Relaxed structures from a DFT study of Si substituting for Mo at the Σ3 (111)[1-10] symmetric tilt grain boundary in bcc Mo; one Si atom per 0.17 nm² of boundary, pulled along its normal at 0 K with the lateral lattice held, 30-site bicrystal 4.5 Å across at its narrowest with boundaries 14 Å apart

They can include metastable forms, forms that only their symmetry keeps from distorting, and reference structures, such as a clean host or a free molecule. Many lattices were held, and may come from another functional. Learned potentials proposed many of the starting structures, and made any amorphous part.

A periodic cell (28 Mo and 2 Si atoms), relaxed in r2SCAN with the lattice held, which leaves a tensile stress of 5.0 GPa along z:
30
Lattice="4.4621 0 0 2.2311 3.8643 0 0 0 27.8502" pbc="T T T"
Si 1.115 0.858 1.372
Mo 5.577 3.407 1.904
Mo 3.346 2.112 2.725
Mo 1.114 0.817 3.851
Mo 5.576 3.393 4.637
Mo 3.345 2.106 5.592
Mo 1.114 0.814 6.515
Mo 5.576 3.392 7.462
Mo 3.345 2.104 8.362
Mo 1.115 0.818 9.309
Mo 5.577 3.391 10.179
Mo 3.346 2.109 11.172
Mo 1.115 0.812 12.035
Mo 5.578 3.399 12.905
Mo 3.345 2.025 13.901
Si 5.575 3.008 15.297
Mo 1.113 0.458 15.829
Mo 3.345 1.754 16.651
Mo 5.576 3.049 17.776
Mo 1.114 0.473 18.563
Mo 3.345 1.76 19.517
Mo 5.577 3.051 20.44
Mo 1.114 0.474 21.387
Mo 3.345 1.762 22.287
Mo 5.576 3.047 23.233
Mo 1.114 0.475 24.104
Mo 3.344 1.757 25.096
Mo 5.576 3.053 25.96
Mo 1.113 0.467 26.83
Mo 3.345 1.841 27.826

A periodic cell (28 Mo and 2 Si atoms), relaxed in r2SCAN with the lattice held, which leaves a tensile stress of 13.1 GPa along z:
30
Lattice="4.4621 0 0 2.2311 3.8643 0 0 0 28.6857" pbc="T T T"
Si 1.115 0.635 1.411
Mo 5.577 3.212 2.069
Mo 3.346 1.924 2.81
Mo 1.114 0.636 3.975
Mo 5.577 3.212 4.78
Mo 3.346 1.924 5.775
Mo 1.114 0.636 6.706
Mo 5.577 3.212 7.691
Mo 3.345 1.924 8.6
Mo 1.114 0.636 9.577
Mo 5.576 3.213 10.46
Mo 3.345 1.925 11.488
Mo 1.114 0.637 12.342
Mo 5.576 3.213 13.273
Mo 3.345 1.926 14.311
Si 5.574 3.223 15.754
Mo 1.112 0.646 16.412
Mo 3.343 1.934 17.153
Mo 5.574 3.222 18.318
Mo 1.112 0.646 19.123
Mo 3.343 1.934 20.118
Mo 5.574 3.222 21.049
Mo 1.112 0.646 22.034
Mo 3.343 1.934 22.943
Mo 5.574 3.222 23.92
Mo 1.112 0.645 24.803
Mo 3.343 1.933 25.831
Mo 5.574 3.221 26.685
Mo 1.113 0.645 27.616
Mo 3.344 1.931 28.654

A periodic cell (28 Mo and 2 Si atoms), relaxed in r2SCAN with the lattice held, which leaves a tensile stress of 20.0 GPa along z:
30
Lattice="4.4621 0 0 2.2311 3.8643 0 0 0 29.5212" pbc="T T T"
Si 1.122 0.646 1.445
Mo 5.584 3.222 2.198
Mo 3.352 1.935 2.907
Mo 1.121 0.646 4.096
Mo 5.583 3.223 4.926
Mo 3.353 1.934 5.958
Mo 1.121 0.646 6.896
Mo 5.584 3.222 7.918
Mo 3.353 1.934 8.835
Mo 1.122 0.646 9.848
Mo 5.584 3.222 10.745
Mo 3.353 1.934 11.8
Mo 1.122 0.646 12.664
Mo 5.584 3.222 13.652
Mo 3.35 1.934 14.715
Si 5.568 3.226 16.206
Mo 1.106 0.649 16.959
Mo 3.338 1.938 17.667
Mo 5.569 3.226 18.856
Mo 1.107 0.649 19.686
Mo 3.338 1.937 20.719
Mo 5.569 3.226 21.656
Mo 1.107 0.649 22.678
Mo 3.338 1.937 23.596
Mo 5.569 3.226 24.609
Mo 1.107 0.649 25.506
Mo 3.338 1.937 26.561
Mo 5.569 3.225 27.425
Mo 1.107 0.65 28.413
Mo 3.341 1.937 29.475

A periodic cell (28 Mo and 2 Si atoms), relaxed in r2SCAN with the lattice held, which leaves a tensile stress of 25.4 GPa along z:
30
Lattice="4.4621 0 0 2.2311 3.8643 0 0 0 30.3567" pbc="T T T"
Si 1.119 0.65 1.487
Mo 5.581 3.226 2.323
Mo 3.35 1.938 3.018
Mo 1.118 0.649 4.223
Mo 5.581 3.226 5.074
Mo 3.35 1.938 6.143
Mo 1.118 0.649 7.085
Mo 5.58 3.226 8.143
Mo 3.349 1.937 9.07
Mo 1.118 0.65 10.119
Mo 5.58 3.226 11.029
Mo 3.349 1.938 12.11
Mo 1.118 0.649 12.991
Mo 5.58 3.226 14.031
Mo 3.348 1.938 15.1
Si 5.577 3.226 16.665
Mo 1.116 0.65 17.501
Mo 3.347 1.938 18.195
Mo 5.578 3.226 19.401
Mo 1.116 0.65 20.252
Mo 3.347 1.938 21.32
Mo 5.578 3.226 22.263
Mo 1.116 0.65 23.321
Mo 3.347 1.938 24.247
Mo 5.578 3.226 25.297
Mo 1.116 0.65 26.206
Mo 3.347 1.938 27.288
Mo 5.578 3.226 28.168
Mo 1.116 0.65 29.208
Mo 3.347 1.939 30.275

A periodic cell (28 Mo and 2 Si atoms), relaxed in r2SCAN with the lattice held, which leaves a tensile stress of 28.9 GPa along z:
30
Lattice="4.4621 0 0 2.2311 3.8643 0 0 0 31.1922" pbc="T T T"
Si 1.115 0.649 1.559
Mo 5.578 3.225 2.469
Mo 3.348 1.937 3.163
Mo 1.117 0.648 4.377
Mo 5.579 3.225 5.237
Mo 3.348 1.936 6.334
Mo 1.117 0.648 7.277
Mo 5.579 3.224 8.368
Mo 3.349 1.936 9.303
Mo 1.118 0.647 10.386
Mo 5.58 3.223 11.303
Mo 3.349 1.935 12.414
Mo 1.119 0.647 13.299
Mo 5.58 3.223 14.378
Mo 3.353 1.934 15.393
Si 5.581 3.225 17.152
Mo 1.12 0.649 18.063
Mo 3.351 1.937 18.758
Mo 5.582 3.225 19.972
Mo 1.12 0.648 20.832
Mo 3.351 1.936 21.928
Mo 5.582 3.224 22.872
Mo 1.121 0.648 23.963
Mo 3.352 1.936 24.899
Mo 5.583 3.224 25.981
Mo 1.121 0.647 26.898
Mo 3.353 1.936 28.009
Mo 5.583 3.223 28.893
Mo 1.122 0.647 29.973
Mo 3.352 1.934 30.986

A periodic cell (28 Mo and 2 Si atoms), relaxed in PBEsol with the lattice held, which leaves a tensile stress of 5.1 GPa along z:
30
Lattice="4.4291 0 0 2.2146 3.8357 0 0 0 27.6444" pbc="T T T"
Si 1.107 0.843 1.347
Mo 5.536 3.377 1.862
Mo 3.322 2.091 2.708
Mo 1.107 0.805 3.812
Mo 5.537 3.363 4.599
Mo 3.322 2.085 5.541
Mo 1.108 0.803 6.46
Mo 5.537 3.363 7.397
Mo 3.322 2.084 8.29
Mo 1.108 0.808 9.23
Mo 5.537 3.362 10.096
Mo 3.323 2.09 11.077
Mo 1.107 0.803 11.952
Mo 5.537 3.371 12.788
Mo 3.32 2.006 13.795
Si 5.53 2.989 15.169
Mo 1.101 0.455 15.684
Mo 3.316 1.74 16.531
Mo 5.53 3.026 17.634
Mo 1.101 0.469 18.421
Mo 3.315 1.746 19.363
Mo 5.53 3.029 20.283
Mo 1.1 0.469 21.219
Mo 3.315 1.748 22.112
Mo 5.53 3.023 23.052
Mo 1.101 0.47 23.918
Mo 3.315 1.741 24.899
Mo 5.53 3.028 25.774
Mo 1.1 0.461 26.61
Mo 3.317 1.826 27.618

A periodic cell (28 Mo and 2 Si atoms), relaxed in PBEsol with the lattice held, which leaves a tensile stress of 13.5 GPa along z:
30
Lattice="4.4291 0 0 2.2146 3.8357 0 0 0 28.4737" pbc="T T T"
Si 1.092 0.641 1.385
Mo 5.522 3.199 2.027
Mo 3.307 1.92 2.793
Mo 1.093 0.642 3.934
Mo 5.522 3.199 4.742
Mo 3.307 1.92 5.723
Mo 1.093 0.642 6.65
Mo 5.522 3.199 7.626
Mo 3.307 1.92 8.526
Mo 1.092 0.642 9.5
Mo 5.521 3.199 10.375
Mo 3.307 1.921 11.393
Mo 1.092 0.642 12.256
Mo 5.521 3.199 13.156
Mo 3.308 1.918 14.204
Si 5.529 3.193 15.622
Mo 1.1 0.635 16.264
Mo 3.314 1.914 17.03
Mo 5.529 3.193 18.171
Mo 1.1 0.635 18.979
Mo 3.314 1.914 19.96
Mo 5.529 3.193 20.887
Mo 1.1 0.635 21.863
Mo 3.315 1.914 22.763
Mo 5.529 3.193 23.737
Mo 1.1 0.636 24.612
Mo 3.315 1.914 25.63
Mo 5.529 3.193 26.493
Mo 1.1 0.636 27.392
Mo 3.313 1.916 28.441

A periodic cell (28 Mo and 2 Si atoms), relaxed in PBEsol with the lattice held, which leaves a tensile stress of 20.5 GPa along z:
30
Lattice="4.4291 0 0 2.2146 3.8357 0 0 0 29.303" pbc="T T T"
Si 1.092 0.648 1.42
Mo 5.522 3.205 2.159
Mo 3.307 1.926 2.891
Mo 1.093 0.647 4.056
Mo 5.522 3.204 4.889
Mo 3.308 1.926 5.907
Mo 1.093 0.647 6.842
Mo 5.523 3.204 7.854
Mo 3.308 1.926 8.765
Mo 1.093 0.647 9.772
Mo 5.523 3.204 10.663
Mo 3.308 1.926 11.706
Mo 1.094 0.647 12.578
Mo 5.523 3.205 13.536
Mo 3.309 1.922 14.611
Si 5.528 3.185 16.07
Mo 1.098 0.628 16.811
Mo 3.313 1.907 17.542
Mo 5.527 3.185 18.707
Mo 1.098 0.628 19.541
Mo 3.313 1.907 20.559
Mo 5.527 3.186 21.493
Mo 1.098 0.628 22.506
Mo 3.312 1.907 23.416
Mo 5.527 3.185 24.424
Mo 1.098 0.629 25.315
Mo 3.312 1.907 26.358
Mo 5.527 3.186 27.23
Mo 1.098 0.628 28.188
Mo 3.312 1.911 29.262

A periodic cell (28 Mo and 2 Si atoms), relaxed in PBEsol with the lattice held, which leaves a tensile stress of 26.1 GPa along z:
30
Lattice="4.4291 0 0 2.2146 3.8357 0 0 0 30.1324" pbc="T T T"
Si 1.093 0.638 1.45
Mo 5.522 3.195 2.277
Mo 3.307 1.916 2.992
Mo 1.093 0.637 4.176
Mo 5.522 3.194 5.031
Mo 3.308 1.915 6.086
Mo 1.093 0.637 7.025
Mo 5.522 3.194 8.074
Mo 3.308 1.915 8.994
Mo 1.093 0.636 10.036
Mo 5.522 3.193 10.94
Mo 3.307 1.915 12.009
Mo 1.093 0.636 12.896
Mo 5.522 3.193 13.906
Mo 3.307 1.913 14.997
Si 5.522 3.19 16.516
Mo 1.093 0.633 17.344
Mo 3.308 1.912 18.059
Mo 5.523 3.191 19.243
Mo 1.094 0.633 20.098
Mo 3.308 1.912 21.153
Mo 5.524 3.19 22.092
Mo 1.094 0.633 23.14
Mo 3.309 1.912 24.06
Mo 5.524 3.191 25.102
Mo 1.095 0.633 26.007
Mo 3.31 1.912 27.075
Mo 5.524 3.191 27.962
Mo 1.096 0.633 28.973
Mo 3.31 1.911 30.063

A periodic cell (28 Mo and 2 Si atoms), relaxed in PBEsol with the lattice held, which leaves a tensile stress of 30.3 GPa along z:
30
Lattice="4.4291 0 0 2.2146 3.8357 0 0 0 30.9617" pbc="T T T"
Si 1.097 0.637 1.492
Mo 5.525 3.193 2.405
Mo 3.311 1.915 3.116
Mo 1.096 0.636 4.315
Mo 5.526 3.194 5.183
Mo 3.311 1.915 6.271
Mo 1.097 0.636 7.213
Mo 5.526 3.194 8.296
Mo 3.311 1.915 9.225
Mo 1.097 0.636 10.301
Mo 5.526 3.194 11.215
Mo 3.312 1.915 12.312
Mo 1.097 0.636 13.209
Mo 5.526 3.194 14.265
Mo 3.311 1.915 15.341
Si 5.527 3.195 16.973
Mo 1.097 0.637 17.885
Mo 3.312 1.916 18.595
Mo 5.526 3.194 19.795
Mo 1.097 0.637 20.662
Mo 3.312 1.916 21.751
Mo 5.526 3.194 22.693
Mo 1.097 0.637 23.775
Mo 3.312 1.916 24.705
Mo 5.526 3.194 25.781
Mo 1.097 0.637 26.695
Mo 3.311 1.916 27.791
Mo 5.526 3.194 28.689
Mo 1.097 0.637 29.745
Mo 3.312 1.916 30.82

A periodic cell (28 Mo and 2 Si atoms), relaxed in PBEsol with the lattice held, which leaves a tensile stress of 31.3 GPa along z:
30
Lattice="4.4291 0 0 2.2146 3.8357 0 0 0 31.3764" pbc="T T T"
Si 1.099 0.641 1.547
Mo 5.528 3.198 2.501
Mo 3.314 1.92 3.213
Mo 1.099 0.642 4.415
Mo 5.528 3.199 5.282
Mo 3.313 1.92 6.377
Mo 1.098 0.641 7.319
Mo 5.527 3.199 8.414
Mo 3.313 1.92 9.346
Mo 1.098 0.642 10.435
Mo 5.527 3.199 11.35
Mo 3.312 1.921 12.459
Mo 1.097 0.642 13.353
Mo 5.527 3.2 14.422
Mo 3.313 1.92 15.448
Si 5.529 3.199 17.235
Mo 1.099 0.642 18.19
Mo 3.314 1.921 18.902
Mo 5.528 3.199 20.103
Mo 1.099 0.642 20.971
Mo 3.313 1.92 22.066
Mo 5.528 3.199 23.008
Mo 1.099 0.642 24.102
Mo 3.313 1.92 25.035
Mo 5.528 3.199 26.123
Mo 1.099 0.642 27.038
Mo 3.313 1.921 28.147
Mo 5.528 3.199 29.041
Mo 1.098 0.642 30.111
Mo 3.313 1.921 31.137

A periodic cell (28 Mo and 2 Si atoms), relaxed in RPBE with the lattice held, which leaves a tensile stress of 4.5 GPa along z:
30
Lattice="4.4933 0 0 2.2466 3.8913 0 0 0 28.0449" pbc="T T T"
Si 1.122 0.855 1.375
Mo 5.616 3.423 1.912
Mo 3.369 2.118 2.746
Mo 1.123 0.814 3.875
Mo 5.616 3.408 4.667
Mo 3.37 2.112 5.628
Mo 1.123 0.811 6.556
Mo 5.617 3.407 7.51
Mo 3.37 2.11 8.414
Mo 1.124 0.815 9.37
Mo 5.617 3.405 10.244
Mo 3.371 2.115 11.243
Mo 1.123 0.809 12.117
Mo 5.617 3.414 12.983
Mo 3.368 2.032 13.995
Si 5.61 3.029 15.398
Mo 1.117 0.461 15.935
Mo 3.363 1.765 16.769
Mo 5.61 3.069 17.898
Mo 1.117 0.475 18.69
Mo 3.364 1.771 19.651
Mo 5.611 3.071 20.579
Mo 1.117 0.475 21.533
Mo 3.364 1.773 22.437
Mo 5.611 3.067 23.392
Mo 1.118 0.477 24.267
Mo 3.364 1.767 25.265
Mo 5.611 3.074 26.14
Mo 1.117 0.469 27.005
Mo 3.366 1.85 28.017

A periodic cell (28 Mo and 2 Si atoms), relaxed in RPBE with the lattice held, which leaves a tensile stress of 12.0 GPa along z:
30
Lattice="4.4933 0 0 2.2466 3.8913 0 0 0 28.8862" pbc="T T T"
Si 1.124 0.649 1.414
Mo 5.617 3.244 2.074
Mo 3.37 1.947 2.828
Mo 1.124 0.651 3.998
Mo 5.617 3.245 4.811
Mo 3.37 1.949 5.812
Mo 1.123 0.651 6.747
Mo 5.617 3.246 7.742
Mo 3.37 1.949 8.654
Mo 1.123 0.653 9.642
Mo 5.616 3.247 10.527
Mo 3.37 1.95 11.562
Mo 1.123 0.653 12.428
Mo 5.616 3.248 13.355
Mo 3.368 1.946 14.407
Si 5.609 3.226 15.857
Mo 1.115 0.632 16.517
Mo 3.362 1.93 17.272
Mo 5.608 3.228 18.441
Mo 1.115 0.634 19.254
Mo 3.362 1.931 20.255
Mo 5.608 3.228 21.19
Mo 1.115 0.634 22.185
Mo 3.362 1.932 23.097
Mo 5.608 3.229 24.085
Mo 1.115 0.635 24.97
Mo 3.362 1.932 26.006
Mo 5.609 3.229 26.871
Mo 1.115 0.635 27.798
Mo 3.364 1.936 28.85

A periodic cell (28 Mo and 2 Si atoms), relaxed in RPBE with the lattice held, which leaves a tensile stress of 18.2 GPa along z:
30
Lattice="4.4933 0 0 2.2466 3.8913 0 0 0 29.7276" pbc="T T T"
Si 1.123 0.647 1.444
Mo 5.616 3.24 2.199
Mo 3.369 1.942 2.921
Mo 1.122 0.645 4.115
Mo 5.616 3.239 4.953
Mo 3.369 1.943 5.992
Mo 1.123 0.645 6.935
Mo 5.616 3.24 7.967
Mo 3.369 1.942 8.888
Mo 1.123 0.646 9.912
Mo 5.616 3.24 10.812
Mo 3.37 1.943 11.874
Mo 1.123 0.645 12.75
Mo 5.616 3.239 13.735
Mo 3.37 1.938 14.811
Si 5.613 3.225 16.308
Mo 1.119 0.631 17.063
Mo 3.366 1.928 17.786
Mo 5.613 3.225 18.979
Mo 1.12 0.63 19.817
Mo 3.366 1.927 20.856
Mo 5.613 3.224 21.799
Mo 1.12 0.629 22.831
Mo 3.367 1.926 23.752
Mo 5.614 3.223 24.776
Mo 1.121 0.629 25.676
Mo 3.368 1.925 26.738
Mo 5.614 3.223 27.614
Mo 1.121 0.629 28.599
Mo 3.368 1.929 29.674

A periodic cell (28 Mo and 2 Si atoms), relaxed in RPBE with the lattice held, which leaves a tensile stress of 23.1 GPa along z:
30
Lattice="4.4933 0 0 2.2466 3.8913 0 0 0 30.5689" pbc="T T T"
Si 1.122 0.64 1.486
Mo 5.615 3.234 2.326
Mo 3.368 1.937 3.034
Mo 1.122 0.639 4.247
Mo 5.615 3.233 5.104
Mo 3.369 1.936 6.181
Mo 1.122 0.638 7.128
Mo 5.616 3.233 8.198
Mo 3.369 1.935 9.127
Mo 1.122 0.638 10.187
Mo 5.616 3.231 11.1
Mo 3.369 1.934 12.189
Mo 1.122 0.637 13.079
Mo 5.616 3.23 14.118
Mo 3.369 1.933 15.202
Si 5.609 3.23 16.77
Mo 1.116 0.637 17.611
Mo 3.362 1.934 18.319
Mo 5.61 3.231 19.531
Mo 1.116 0.637 20.389
Mo 3.363 1.934 21.465
Mo 5.609 3.232 22.413
Mo 1.117 0.637 23.481
Mo 3.363 1.935 24.411
Mo 5.61 3.231 25.471
Mo 1.116 0.637 26.384
Mo 3.363 1.934 27.472
Mo 5.609 3.232 28.363
Mo 1.116 0.638 29.402
Mo 3.365 1.934 30.485

A periodic cell (28 Mo and 2 Si atoms), relaxed in RPBE with the lattice held, which leaves a tensile stress of 26.5 GPa along z:
30
Lattice="4.4933 0 0 2.2466 3.8913 0 0 0 31.4103" pbc="T T T"
Si 1.118 0.643 1.545
Mo 5.612 3.237 2.465
Mo 3.365 1.94 3.17
Mo 1.118 0.642 4.396
Mo 5.611 3.237 5.263
Mo 3.364 1.939 6.372
Mo 1.117 0.642 7.32
Mo 5.61 3.236 8.423
Mo 3.363 1.939 9.361
Mo 1.117 0.642 10.455
Mo 5.61 3.237 11.375
Mo 3.363 1.939 12.494
Mo 1.116 0.642 13.391
Mo 5.61 3.236 14.474
Mo 3.362 1.941 15.519
Si 5.609 3.239 17.25
Mo 1.116 0.645 18.17
Mo 3.363 1.942 18.874
Mo 5.609 3.239 20.101
Mo 1.116 0.645 20.968
Mo 3.363 1.941 22.076
Mo 5.609 3.239 23.024
Mo 1.116 0.644 24.127
Mo 3.363 1.941 25.065
Mo 5.61 3.238 26.159
Mo 1.116 0.643 27.079
Mo 3.363 1.941 28.198
Mo 5.609 3.237 29.095
Mo 1.116 0.643 30.178
Mo 3.36 1.94 31.222
